Relaxed structures: P-3m1 BaMg2As2(0001) on C2/m As2Te3(201)

9 cells of BaMg2As2(0001) on 3 of As2Te3(201), with [4-510] along [010]; the film is strained by +3.0% and −3.0% in the plane and +0.2% along its normal. The learned potential PET-MAD placed the film on the substrate, for up to three pairs of terminations. DFT then relaxed up to 6 Å on each side of the interface, with the rest of the substrate held and the rest of the film rigid, and the same atoms of each slab alone.

The strained slab of P-3m1 BaMg2As2(0001) alone (54 As, 27 Ba and 54 Mg atoms), relaxed in r2SCAN+rVV10:
135
Lattice="-12.0649 0 0 -2.0108 -12.8839 0 0 0 34.56" pbc="T T F"
Mg -6.74 -11.454 6.765
Mg -2.497 -10.023 6.763
Mg -10.316 -8.591 6.763
Mg -6.071 -7.16 6.765
Mg -1.826 -5.727 6.764
Mg -9.645 -4.296 6.765
Mg -5.4 -2.865 6.764
Mg -1.155 -1.433 6.764
Mg -8.975 -0.003 6.764
As -13.56 -12.397 7.354
As -9.316 -10.966 7.354
As -5.071 -9.534 7.355
As -12.891 -8.104 7.354
As -8.646 -6.671 7.356
As -4.401 -5.24 7.355
As -12.221 -3.808 7.355
As -7.975 -2.377 7.354
As -3.731 -0.946 7.355
Ba -4.103 -11.916 9.548
Ba -11.923 -10.486 9.549
Ba -3.432 -7.621 9.549
Ba -11.252 -6.19 9.547
Ba -7.008 -4.758 9.547
Ba -2.763 -3.327 9.546
Ba -10.584 -1.896 9.55
Ba -6.337 -0.464 9.546
Ba -7.678 -9.053 9.551
As -10.93 -12.865 11.659
As -6.685 -11.434 11.659
As -2.44 -10.002 11.659
As -10.26 -8.571 11.659
As -6.015 -7.139 11.659
As -1.77 -5.708 11.659
As -9.59 -4.276 11.659
As -5.345 -2.845 11.659
As -1.1 -1.413 11.659
Mg -13.511 -12.377 12.46
Mg -9.266 -10.945 12.46
Mg -5.021 -9.514 12.46
Mg -12.841 -8.082 12.46
Mg -8.596 -6.651 12.46
Mg -4.351 -5.219 12.46
Mg -12.171 -3.788 12.46
Mg -7.926 -2.356 12.46
Mg -3.681 -0.925 12.46
Mg -10.95 -12.873 14.355
Mg -6.705 -11.441 14.355
Mg -2.46 -10.01 14.355
Mg -10.28 -8.578 14.355
Mg -6.035 -7.147 14.355
Mg -1.79 -5.715 14.355
Mg -9.61 -4.284 14.355
Mg -5.364 -2.852 14.355
Mg -1.119 -1.42 14.355
As -13.532 -12.385 15.157
As -9.287 -10.954 15.157
As -5.042 -9.522 15.157
As -12.862 -8.091 15.157
As -8.617 -6.659 15.157
As -4.372 -5.228 15.157
As -12.192 -3.796 15.157
As -7.947 -2.365 15.157
As -3.702 -0.933 15.157
Ba -4.076 -11.91 17.281
Ba -11.896 -10.478 17.281
Ba -7.651 -9.047 17.281
Ba -3.406 -7.615 17.281
Ba -11.226 -6.184 17.281
Ba -6.981 -4.752 17.281
Ba -2.736 -3.32 17.281
Ba -10.555 -1.889 17.281
Ba -6.31 -0.457 17.281
As -10.93 -12.865 19.405
As -6.685 -11.434 19.405
As -2.44 -10.002 19.405
As -10.26 -8.571 19.405
As -6.015 -7.139 19.405
As -1.77 -5.708 19.405
As -9.59 -4.276 19.405
As -5.345 -2.845 19.405
As -1.1 -1.413 19.405
Mg -13.511 -12.377 20.206
Mg -9.266 -10.945 20.206
Mg -5.021 -9.514 20.206
Mg -12.841 -8.082 20.206
Mg -8.596 -6.651 20.206
Mg -4.351 -5.219 20.206
Mg -12.171 -3.788 20.206
Mg -7.926 -2.356 20.206
Mg -3.681 -0.925 20.206
Mg -10.95 -12.873 22.101
Mg -6.705 -11.441 22.101
Mg -2.46 -10.01 22.101
Mg -10.28 -8.578 22.101
Mg -6.035 -7.147 22.101
Mg -1.79 -5.715 22.101
Mg -9.61 -4.284 22.101
Mg -5.364 -2.852 22.101
Mg -1.119 -1.42 22.101
As -13.532 -12.385 22.903
As -9.287 -10.954 22.903
As -5.042 -9.522 22.903
As -12.862 -8.091 22.903
As -8.617 -6.659 22.903
As -4.372 -5.228 22.903
As -12.192 -3.796 22.903
As -7.947 -2.365 22.903
As -3.702 -0.933 22.903
Ba -4.06 -11.906 25.015
Ba -11.88 -10.474 25.015
Ba -7.635 -9.043 25.015
Ba -3.39 -7.611 25.015
Ba -11.21 -6.179 25.015
Ba -6.965 -4.748 25.015
Ba -2.719 -3.316 25.015
Ba -10.539 -1.885 25.015
Ba -6.294 -0.453 25.015
As -10.91 -12.854 27.215
As -6.665 -11.422 27.215
As -2.42 -9.991 27.215
As -10.24 -8.559 27.215
As -5.995 -7.128 27.215
As -1.75 -5.696 27.215
As -9.569 -4.265 27.215
As -5.324 -2.833 27.215
As -1.079 -1.402 27.215
Mg -13.485 -12.366 27.797
Mg -9.24 -10.934 27.797
Mg -4.995 -9.503 27.797
Mg -12.815 -8.071 27.797
Mg -8.57 -6.64 27.797
Mg -4.325 -5.208 27.797
Mg -12.145 -3.777 27.797
Mg -7.9 -2.345 27.797
Mg -3.655 -0.914 27.797
